Relaxed point defects in ZrMoN (P4/nmm)

Each is one defect in a periodic cell, named by the atoms that it adds and removes. Nearby atoms may have rearranged, and its site needn't be the most stable one. Unless it was free, the lattice is the bulk crystal's, which may come from another functional.

One interstitial N atom (Mo24N25Zr24), relaxed in r2SCAN with the lattice free:
73
Lattice="6.479 0 7.8185 6.479 0 -7.8185 -6.479 9.6236 0" pbc="T T T"
N 5.618 2.404 -6.827
N 2.419 5.623 -6.785
Zr 4.019 4.016 -6.635
Zr 0.809 7.23 -6.601
N 7.288 2.404 -4.69
Mo 2.383 2.404 -4.601
Mo 5.36 2.404 -4.62
Mo 2.408 5.631 -4.586
Mo -0.829 8.826 -4.573
Mo 2.447 8.826 -4.573
Mo 7.288 0.853 -3.276
Mo 0.809 4.023 -3.254
Mo 7.288 3.955 -3.276
Mo 0.809 7.235 -3.263
Mo 4.048 7.216 -3.266
Mo 3.989 0.772 -3.249
Mo 3.989 4.036 -3.249
Zr 2.426 2.404 -1.252
Zr 5.67 2.404 -1.266
Zr 8.906 2.404 -1.266
Zr -0.798 5.612 -1.223
Zr 2.416 5.612 -1.223
Zr 5.663 5.619 -1.241
Zr -4.063 8.819 -1.223
Zr -0.816 8.812 -1.241
Zr 2.433 8.812 -1.241
Zr 5.681 8.819 -1.223
N 4.053 0.798 -1.076
N 7.288 0.783 -1.104
N 10.523 0.798 -1.076
N 4.053 4.01 -1.076
N 7.288 4.024 -1.104
N -2.431 7.216 -1.067
N 0.809 7.213 -1.062
N 4.048 7.216 -1.067
N 0.809 0.803 -1.024
N 0.809 4.005 -1.024
N 2.479 2.404 0.992
N 5.692 2.404 0.999
N 8.884 2.404 0.999
N 5.678 5.623 1.033
N -0.801 8.809 1.033
N 2.419 8.809 1.033
N -0.814 5.59 1.059
N 2.432 5.59 1.059
N -4.047 8.841 1.059
N 5.665 8.841 1.059
Zr 4.078 0.792 1.183
Zr 7.288 0.797 1.191
Zr 10.498 0.792 1.183
Zr 4.078 4.016 1.183
Zr 7.288 4.011 1.191
Zr -2.431 7.216 1.207
Zr 0.809 7.202 1.217
Zr 4.048 7.216 1.207
Zr 0.809 0.844 1.252
Zr 0.809 3.964 1.252
Mo 2.737 2.404 3.198
Mo 5.714 2.404 3.218
Mo -0.829 5.606 3.245
Mo 2.447 5.606 3.245
Mo 5.689 5.631 3.232
Mo -0.79 8.8 3.232
Mo 2.408 8.8 3.232
Mo 4.108 0.772 4.57
Mo 7.288 0.785 4.565
Mo 4.108 4.036 4.57
Mo 0.809 7.197 4.555
Mo 4.048 7.216 4.552
Zr 5.671 2.404 6.567
Zr 2.433 5.619 6.577
N 4.044 4.01 6.743
N 0.809 7.218 6.757
